Relaxed structures from a DFT study of one Kr atom in amorphous SiO2

They can include metastable forms, forms that only their symmetry keeps from distorting, and reference structures, such as a clean host or a free molecule. Many lattices were held, and may come from another functional. Learned potentials proposed many of the starting structures, and made any amorphous part.

A cell of the film with one added Kr (1 Kr, 72 O and 36 Si atoms), relaxed in r2SCAN+rVV10:
109
Lattice="11.4081 0.2231 0.1478 0.2229 12.0445 -0.0939 0.1478 -0.094 12.0392" pbc="T T T"
Kr 4.68 3.855 0.069
O 3.112 10.236 0.068
Si 1.748 9.368 0.187
Si 6.178 0.226 0.414
O 10.651 7.293 0.354
O 7.4 11.047 0.525
O 2.168 7.883 0.624
O 3.006 0.745 0.694
O 9.554 9.725 0.666
O 8.178 3.88 0.801
Si 7.942 9.558 0.76
Si 1.948 6.385 1.175
O 0.722 9.904 1.315
O 10.735 1.425 1.452
O 5.423 0.592 1.789
Si 10.557 7.003 1.944
Si 10.595 9.893 1.917
Si 3.834 0.771 2.086
Si 8.213 4.795 2.136
O 0.613 6.153 2.092
O 3.117 5.913 2.166
O 9.339 5.97 2.186
O 6.73 5.445 2.27
O 7.646 9.043 2.268
O 10.455 8.45 2.696
Si 10.133 0.807 2.844
O 10.253 11.223 2.775
O 3.686 11.515 2.9
O 8.581 1.304 3.028
O 3.76 2.097 3.018
O 5.697 7.657 3.294
O 8.514 3.849 3.41
Si 6.024 6.089 3.573
Si 6.709 8.896 3.578
O 5.941 10.288 3.744
Si 3.136 5.822 3.773
Si 7.871 2.462 3.934
O 6.253 2.618 3.887
O 11.116 1.342 4.025
O 4.667 5.394 4.074
Si 4.685 11.192 4.153
Si 4.775 2.104 4.322
O 2.723 7.287 4.355
O 2.233 4.675 4.478
O 4.971 0.571 4.831
O 7.067 5.939 4.796
O 7.496 8.511 4.961
O 3.83 10.406 5.243
O 0.301 7.182 5.342
Si 0.397 1.147 5.357
O 1.544 11.879 5.446
O 8.271 2.151 5.456
O 3.995 2.934 5.464
O 1.34 2.462 5.575
Si 1.809 7.715 5.622
Si 2.512 3.587 5.661
Si 7.624 7.093 5.776
O 1.66 9.293 5.904
O 9.173 6.739 6.012
Si 2.458 10.681 6.032
O 10.019 3.845 6.529
O 10.555 1.33 6.569
Si 9.311 2.382 6.646
Si 10.598 7.149 6.618
O 2.45 7.045 6.939
O 2.55 4.393 7.084
O 6.768 7.036 7.153
O 10.368 8.513 7.471
O 2.943 11.074 7.525
O 11.177 5.94 7.554
Si 2.929 5.799 7.836
Si 10.533 4.514 7.921
O 8.426 2.422 8.024
O 4.52 5.941 8.072
O 6.718 4.564 8.165
Si 6.105 6.069 8.289
O 1.885 1.41 8.508
O 11.455 3.437 8.687
Si 2.288 11.883 8.741
Si 7.944 3.759 8.847
O 9.218 4.776 8.832
Si 9.913 8.652 9.007
O 0.824 11.266 8.972
O 8.359 8.292 9.235
O 2.191 5.959 9.273
Si 1.115 2.448 9.48
O 10.175 10.106 9.614
O 6.431 6.69 9.78
O 10.804 7.598 9.837
O 2.135 3.54 10.072
O 3.162 11.785 10.078
O 7.525 3.393 10.348
Si 11.488 10.71 10.312
Si 1.626 5.019 10.454
Si 7.71 7.429 10.453
O 11.392 5.272 10.719
O 0.575 1.7 10.821
O 1.095 9.391 10.81
O 8.803 6.326 10.983
Si 10.416 6.542 10.978
O 9.503 2.02 11.331
O 5.396 11.661 11.329
Si 3.791 11.558 11.518
O 11.018 11.737 11.452
Si 8.087 2.683 11.678
O 7.446 8.432 11.712
Si 10.809 1.266 11.867
O 2.171 5.367 11.91
O 7.091 1.468 12.018

A cell of the film with one added Kr (1 Kr, 72 O and 36 Si atoms), relaxed in r2SCAN+rVV10:
109
Lattice="11.4081 0.2231 0.1478 0.2229 12.0445 -0.0939 0.1478 -0.094 12.0392" pbc="T T T"
Kr 4.951 6.709 0.085
O 3.098 10.19 0.114
Si 1.728 9.327 0.234
O 10.627 7.319 0.344
Si 6.121 0.271 0.4
O 7.495 11.209 0.406
Si 7.959 9.681 0.63
O 9.576 9.785 0.643
O 2.984 0.719 0.73
O 8.208 3.874 0.745
O 2.093 7.833 0.686
Si 1.878 6.333 1.246
O 0.714 9.889 1.359
O 10.669 1.441 1.462
O 5.392 0.485 1.822
Si 10.487 7.011 1.929
Si 10.576 9.901 1.928
Si 3.811 0.745 2.121
Si 8.197 4.758 2.1
O 9.254 5.993 2.145
O 0.515 6.125 2.12
O 7.546 9.121 2.096
O 6.682 5.317 2.247
O 3.022 5.871 2.265
O 10.374 8.455 2.685
O 10.246 11.222 2.801
Si 10.115 0.805 2.866
O 3.781 2.096 3.018
O 3.62 11.525 2.962
O 8.557 1.269 3.067
O 5.73 7.611 3.2
O 8.545 3.814 3.364
Si 6.045 6.052 3.535
Si 6.693 8.896 3.452
O 5.879 10.248 3.697
Si 7.872 2.461 3.939
O 6.258 2.632 3.896
Si 3.157 5.823 3.859
O 11.12 1.339 4.035
O 4.697 5.392 4.106
Si 4.673 11.183 4.166
Si 4.788 2.096 4.328
O 2.82 7.306 4.446
O 2.252 4.698 4.587
O 7.159 5.946 4.699
O 5.003 0.559 4.817
O 7.544 8.529 4.803
O 0.358 7.209 5.296
O 3.852 10.422 5.296
Si 0.402 1.144 5.37
O 8.268 2.18 5.467
O 4.006 2.908 5.485
O 1.536 11.868 5.478
O 1.356 2.45 5.601
Si 2.532 3.568 5.725
Si 7.664 7.138 5.662
Si 1.853 7.724 5.675
O 9.208 6.84 5.98
O 1.708 9.295 5.987
Si 2.479 10.699 6.08
O 10.017 3.878 6.507
O 10.555 1.352 6.577
Si 9.318 2.412 6.645
Si 10.648 7.204 6.572
O 2.398 7.011 7.01
O 6.742 7.075 6.994
O 2.583 4.35 7.161
O 10.511 8.579 7.43
O 11.184 5.979 7.513
O 2.975 11.128 7.56
Si 10.536 4.561 7.889
Si 2.947 5.777 7.884
O 8.446 2.458 8.028
O 4.545 5.965 8.025
O 6.756 4.612 8.086
Si 6.135 6.119 8.167
O 1.818 1.406 8.56
O 11.469 3.497 8.652
Si 7.953 3.808 8.82
O 9.231 4.819 8.818
Si 2.269 11.886 8.778
Si 9.999 8.682 8.948
O 0.829 11.208 8.971
O 8.442 8.299 9.053
O 2.269 5.919 9.353
Si 1.045 2.47 9.498
O 6.504 6.79 9.611
O 10.184 10.107 9.649
O 10.855 7.616 9.804
O 2.1 3.5 10.136
O 3.097 11.783 10.141
O 7.513 3.44 10.316
Si 7.764 7.524 10.308
Si 11.512 10.684 10.342
Si 1.634 4.993 10.515
O 11.397 5.301 10.726
O 0.37 1.787 10.805
O 1.099 9.352 10.845
O 8.806 6.414 10.92
Si 10.427 6.583 10.952
O 5.355 11.616 11.347
O 9.282 1.786 11.373
O 7.52 8.614 11.501
O 11.101 11.721 11.489
Si 3.753 11.52 11.562
Si 7.979 2.679 11.657
Si 10.702 1.242 11.881
O 6.804 1.638 12.029
O 2.145 5.294 11.996

A cell of the film with one added Kr (1 Kr, 72 O and 36 Si atoms), relaxed in r2SCAN+rVV10:
109
Lattice="11.4081 0.2231 0.1478 0.2229 12.0445 -0.0939 0.1478 -0.094 12.0392" pbc="T T T"
O 3.089 10.182 0.111
Si 1.738 9.291 0.222
Si 6.111 0.206 0.439
O 10.637 7.279 0.383
O 7.44 11.101 0.455
O 2.177 7.804 0.628
Si 7.933 9.594 0.746
O 9.55 9.715 0.697
O 2.968 0.694 0.754
O 8.197 3.827 0.818
Si 1.959 6.315 1.209
O 0.718 9.807 1.362
O 10.691 1.398 1.497
O 5.369 0.421 1.853
Si 10.546 6.959 1.968
Si 10.584 9.842 1.956
Si 3.791 0.703 2.147
O 0.605 6.111 2.107
Si 8.213 4.736 2.158
O 3.119 5.877 2.223
O 9.333 5.917 2.203
O 6.718 5.364 2.287
O 7.595 9.104 2.254
O 10.413 8.398 2.731
O 10.265 11.176 2.818
Si 10.12 0.761 2.894
O 3.77 2.062 3.032
O 3.595 11.492 2.999
O 8.563 1.238 3.09
O 5.713 7.611 3.26
O 8.518 3.79 3.431
Si 6.032 6.049 3.58
Si 6.679 8.88 3.567
Si 3.146 5.8 3.83
O 5.869 10.24 3.769
O 6.247 2.579 3.913
Si 7.861 2.416 3.973
O 11.108 1.3 4.07
O 4.679 5.377 4.126
Si 4.643 11.16 4.213
Si 4.769 2.068 4.348
O 2.739 7.266 4.418
O 2.235 4.657 4.53
O 7.091 5.924 4.794
O 4.96 0.539 4.865
O 7.472 8.5 4.95
O 3.823 10.384 5.334
Si 0.385 1.12 5.405
O 0.296 7.176 5.359
O 8.245 2.121 5.503
O 3.987 2.899 5.488
O 1.523 11.849 5.52
O 1.333 2.434 5.607
Si 2.508 3.555 5.702
Si 1.806 7.689 5.673
Si 7.61 7.091 5.779
O 9.161 6.768 6.037
O 1.657 9.263 5.972
Si 2.443 10.656 6.106
O 9.977 3.841 6.55
O 10.539 1.325 6.613
Si 10.59 7.159 6.636
Si 9.289 2.37 6.685
O 2.408 7 6.998
O 2.551 4.348 7.13
O 6.741 7.019 7.15
O 10.387 8.521 7.503
O 11.152 5.938 7.565
O 2.929 11.052 7.598
Kr 6.912 11.088 7.612
Si 10.5 4.519 7.932
Si 2.915 5.757 7.885
O 8.415 2.413 8.069
O 4.507 5.927 8.097
O 6.705 4.554 8.193
Si 6.092 6.061 8.303
O 1.783 1.361 8.552
O 11.432 3.452 8.693
Si 2.228 11.845 8.797
Si 7.927 3.751 8.885
O 9.197 4.775 8.866
Si 9.911 8.618 9.036
O 0.78 11.183 9.001
O 8.357 8.241 9.226
O 2.193 5.889 9.332
Si 1.032 2.423 9.512
O 10.14 10.052 9.704
O 6.42 6.684 9.795
O 10.796 7.546 9.851
O 2.095 3.461 10.125
O 3.072 11.777 10.153
O 7.508 3.377 10.385
Si 11.479 10.64 10.369
Si 1.628 4.951 10.517
Si 7.703 7.417 10.467
O 0.396 1.726 10.833
O 11.393 5.242 10.791
O 1.088 9.312 10.844
O 8.789 6.316 11.021
Si 10.408 6.513 11.012
O 9.312 1.773 11.417
O 5.342 11.614 11.353
O 11.081 11.671 11.529
Si 3.74 11.514 11.569
Si 7.992 2.63 11.725
O 7.446 8.456 11.7
Si 10.721 1.198 11.916
O 2.214 5.263 11.968
O 6.847 1.56 12.101

A cell of the film with one added Kr (1 Kr, 72 O and 36 Si atoms), relaxed in r2SCAN+rVV10:
109
Lattice="11.881 -0.0598 -0.2969 -0.0683 11.3876 -0.4657 -0.3172 -0.477 11.2424" pbc="T T T"
O 8.496 9.524 -0.155
O 5.232 3.493 -0.065
Si 10.955 4.734 -0.074
Si 7.279 6.015 -0.089
Si 0.903 2.722 0.159
O 2.045 3.845 0.587
O 8.254 7.091 0.591
O 8.599 0.708 0.836
O 9.836 4.173 0.96
Si 8.842 8.509 1.045
O 11.435 10.746 1.026
O 6.755 5.116 1.138
O 0.163 5.508 1.195
O 10.43 8.341 1.328
O 2.095 0.146 1.382
Si 5.932 3.745 1.362
O 0.3 2.049 1.52
Si 1.684 5.108 1.573
O 2.559 6.475 1.563
O 1.154 8.712 1.633
O 6.771 2.42 1.785
Si 11.627 9.311 1.78
Si 0.698 0.6 2.096
Si 7.928 1.335 2.152
O 8.256 9.068 2.434
Si 9.756 3.687 2.521
Si 2.168 7.781 2.476
O 4.902 4.111 2.557
O 9.153 2.199 2.776
O 3.462 8.618 2.945
O 7.35 0.117 3.085
O 1.717 4.597 3.092
O 8.731 4.763 3.153
O 11.154 3.684 3.332
Si 7.271 10.001 3.298
Kr 4.311 0.793 3.409
O 5.89 9.14 3.36
O 11.702 9.665 3.387
O 0.818 0.729 3.691
O 4.752 6.543 3.678
O 1.372 7.381 3.827
Si 5.012 4.958 3.939
Si 4.71 8.165 3.884
Si 0.663 4.227 4.259
Si 0.385 11.065 4.41
Si 8.089 4.82 4.62
O 6.499 4.956 4.56
O 7.764 10.132 4.823
O 4.019 4.184 4.958
O 1.505 3.146 5.106
O 0.388 5.492 5.239
Si 1.179 6.894 5.347
O 1.766 10.954 5.275
O 8.378 3.445 5.391
O 8.837 6.02 5.399
O 4.537 8.375 5.497
O 11.213 0.195 5.599
Si 2.957 3.327 5.822
O 2.634 6.663 6.031
O 3.404 1.796 6.178
O 0.326 7.938 6.242
Si 7.846 10.936 6.209
O 8.369 1.054 6.354
Si 8.876 2.546 6.606
O 10.503 2.55 6.591
Si 3.764 7.604 6.709
Si 2.372 0.701 6.792
Si 11.392 1.233 6.854
Si 9.323 6.133 6.929
O 6.4 11.006 6.943
O 2.748 4.146 7.185
O 9.863 7.624 7.176
O 8.929 10.225 7.172
O 1.091 1.551 7.34
O 10.569 5.147 7.344
Si 11.436 8 7.367
O 2.918 8.651 7.608
O 4.798 6.819 7.685
O 8.052 5.77 7.852
O 11.421 9.517 7.901
O 3.064 -0.075 8.007
O 8.209 3.111 7.98
Si 10.19 10.555 8.133
O 10.813 0.624 8.226
O 5.854 4.48 8.336
Si 3.238 9.984 8.424
Si 7.476 4.426 8.555
Si 11.537 5.416 8.638
O 0.183 7.013 8.749
Si 2.531 4.151 8.769
O 4.801 10.031 8.813
Si 5.976 -0.221 8.943
Si 4.976 5.751 8.906
O 0.965 4.513 9.066
O 5.383 1.276 9.207
O 3.084 2.728 9.336
O 3.491 5.309 9.382
O 7.147 10.853 9.431
O 2.296 10.045 9.743
O 9.734 10.581 9.675
O 10.515 5.294 9.921
O 7.759 4.533 10.146
Si 4.255 1.962 10.16
O 5.801 6.261 10.231
O 11.228 2.931 10.42
O 1.158 1.04 10.501
Si 8.324 10.52 10.458
Si 2.245 -0.015 11.115
O 3.658 0.763 11.08

A cell of the film with one added Kr (1 Kr, 72 O and 36 Si atoms), relaxed in r2SCAN+rVV10:
109
Lattice="11.881 -0.0598 -0.2969 -0.0683 11.3876 -0.4657 -0.3172 -0.477 11.2424" pbc="T T T"
O 8.535 9.495 -0.279
O 5.275 3.525 -0.147
Si 10.983 4.693 -0.103
Si 7.281 6.003 -0.096
Si 0.981 2.716 0.182
Kr 5.2 9.518 0.418
O 2.096 3.878 0.573
O 8.238 7.104 0.573
O 8.515 0.631 0.878
O 9.857 4.146 0.932
Si 8.827 8.538 0.981
O 11.541 10.767 0.992
O 6.783 5.101 1.141
O 0.18 5.518 1.14
Si 5.911 3.751 1.317
O 10.414 8.394 1.294
O 2.245 0.163 1.434
O 0.425 2.054 1.565
Si 1.697 5.13 1.557
O 2.574 6.494 1.582
O 1.165 8.708 1.654
O 6.698 2.405 1.765
Si 11.634 9.328 1.755
Si 0.82 0.594 2.114
Si 7.852 1.331 2.162
O 8.193 9.15 2.328
Si 9.748 3.677 2.497
O 4.851 4.142 2.48
Si 2.175 7.788 2.51
O 9.087 2.213 2.745
O 3.47 8.613 2.998
O 7.239 0.165 3.14
O 1.69 4.617 3.074
O 8.777 4.798 3.134
O 11.147 3.64 3.308
Si 7.261 10.028 3.303
O 11.657 9.668 3.366
O 5.908 9.143 3.484
O 0.896 0.692 3.712
O 4.787 6.537 3.701
Si 5.012 4.938 3.89
O 1.37 7.388 3.854
Si 4.715 8.155 3.938
Si 0.643 4.22 4.236
Si 0.385 11.034 4.407
O 6.508 4.858 4.481
Si 8.102 4.832 4.588
O 7.886 10.146 4.784
O 4.019 4.152 4.896
O 1.496 3.144 5.072
O 0.35 5.482 5.217
O 1.751 10.863 5.285
O 8.464 3.489 5.383
O 8.762 6.076 5.381
Si 1.148 6.879 5.362
O 4.5 8.343 5.543
O 11.225 0.208 5.583
Si 2.969 3.273 5.75
O 3.411 1.717 6.019
O 2.589 6.625 6.072
Si 7.926 10.959 6.169
O 8.436 1.082 6.321
O 0.292 7.927 6.251
Si 8.932 2.574 6.598
O 10.559 2.563 6.617
Si 2.398 0.655 6.726
Si 3.724 7.568 6.744
Si 11.444 1.236 6.84
Si 9.28 6.155 6.907
O 6.464 11.024 6.872
O 2.811 4.058 7.141
O 9.835 7.635 7.187
O 8.987 10.263 7.166
O 1.148 1.548 7.278
O 10.528 5.153 7.282
Si 11.415 7.984 7.386
O 2.886 8.627 7.637
O 4.773 6.788 7.704
O 8.024 5.775 7.843
O 3.085 -0.084 7.964
O 8.232 3.12 7.964
O 11.423 9.485 7.964
O 10.917 0.616 8.225
Si 10.232 10.579 8.152
O 5.852 4.45 8.326
Si 3.26 9.983 8.393
Si 7.476 4.42 8.545
Si 11.517 5.363 8.572
Si 2.525 4.094 8.713
O 0.163 6.966 8.736
O 4.843 10.024 8.69
Si 6.007 -0.209 8.86
Si 4.956 5.703 8.906
O 0.946 4.452 8.956
O 5.398 1.284 9.122
O 3.079 2.685 9.311
O 3.462 5.258 9.352
O 7.154 10.887 9.386
O 2.372 10.064 9.747
O 9.736 10.681 9.68
O 10.508 5.203 9.859
Si 4.296 1.965 10.106
O 7.763 4.53 10.135
O 5.774 6.211 10.234
O 11.285 2.88 10.438
Si 8.312 10.533 10.427
O 1.239 1.024 10.543
Si 2.349 -0.012 11.144
O 3.758 0.77 11.069

A cell of the film with one added Kr (1 Kr, 72 O and 36 Si atoms), relaxed in r2SCAN+rVV10:
109
Lattice="11.881 -0.0598 -0.2969 -0.0683 11.3876 -0.4657 -0.3172 -0.477 11.2424" pbc="T T T"
O 4.05 1.271 -0.113
O 5.203 3.576 -0.076
Si 10.941 4.682 -0.072
Si 7.263 6 -0.102
O 8.386 9.614 -0.15
Si 2.651 0.468 -0.044
Si 0.951 2.715 0.218
O 8.208 7.141 0.522
O 2.061 3.885 0.596
O 8.67 0.73 0.949
O 9.818 4.137 0.972
Si 8.764 8.566 1.014
O 11.518 10.797 1.016
O 6.789 5.112 1.158
O 0.134 5.509 1.175
O 10.361 8.442 1.271
Si 5.918 3.763 1.356
O 2.227 0.171 1.49
O 0.411 2.074 1.616
Si 1.658 5.134 1.579
O 2.524 6.503 1.59
O 6.713 2.4 1.743
O 1.107 8.711 1.656
Si 11.589 9.351 1.763
Si 0.8 0.612 2.161
Si 7.874 1.353 2.2
O 8.166 9.08 2.419
Si 9.718 3.702 2.549
Si 2.115 7.793 2.516
O 4.897 4.125 2.557
O 9.041 2.258 2.873
O 3.408 8.617 3.007
O 7.245 0.138 3.11
O 1.673 4.628 3.098
O 8.744 4.83 3.168
O 11.125 3.665 3.342
Si 7.206 10.014 3.315
O 5.825 9.162 3.41
O 11.621 9.675 3.379
O 4.742 6.541 3.696
O 0.856 0.702 3.76
Si 5.008 4.956 3.947
O 1.304 7.398 3.86
Si 4.667 8.159 3.926
Si 0.629 4.231 4.263
Si 0.359 11.025 4.443
O 6.499 4.941 4.565
Si 8.095 4.891 4.632
O 7.735 10.131 4.833
O 4.011 4.167 4.949
O 1.485 3.153 5.095
O 0.331 5.49 5.245
O 1.736 10.854 5.307
O 8.812 6.134 5.381
Si 1.108 6.898 5.374
O 8.462 3.575 5.472
O 4.503 8.334 5.543
O 11.209 0.177 5.642
Si 2.953 3.277 5.785
O 3.393 1.718 6.046
O 2.553 6.668 6.073
O 8.396 1.095 6.192
Si 7.881 11.005 6.174
O 0.261 7.934 6.285
O 10.527 2.53 6.65
Si 8.902 2.553 6.607
Si 3.724 7.556 6.747
Si 2.386 0.646 6.75
Si 11.431 1.221 6.887
Si 9.317 6.098 6.912
O 9.001 10.34 7.128
O 2.775 4.052 7.179
O 1.136 1.541 7.302
O 10.583 5.128 7.29
O 9.835 7.58 7.266
O 6.54 -0.242 7.434
Si 11.406 7.969 7.433
O 4.715 6.655 7.656
O 2.994 8.632 7.708
O 8.064 5.583 7.775
O 3.077 -0.095 7.986
O 8.181 2.971 8.014
O 11.399 9.478 7.984
Si 10.217 10.579 8.168
O 10.929 0.619 8.292
Kr 7.107 8.272 8.252
O 5.834 4.383 8.357
Si 3.294 10.011 8.458
Si 7.458 4.311 8.56
Si 11.514 5.36 8.615
Si 2.489 4.081 8.752
O 0.174 6.961 8.783
O 4.852 10.16 8.834
Si 4.928 5.639 8.911
Si 6.008 -0.075 8.953
O 0.923 4.437 9.017
O 5.358 1.399 9.169
O 3.012 2.674 9.365
O 3.44 5.226 9.396
O 9.701 10.605 9.69
O 2.38 10.069 9.8
O 10.481 5.194 9.884
O 7.219 -0.269 9.977
O 7.748 4.51 10.143
Si 4.243 2.008 10.177
O 5.737 6.178 10.233
O 11.244 2.865 10.476
Si 8.305 10.616 10.498
O 1.21 1.012 10.595
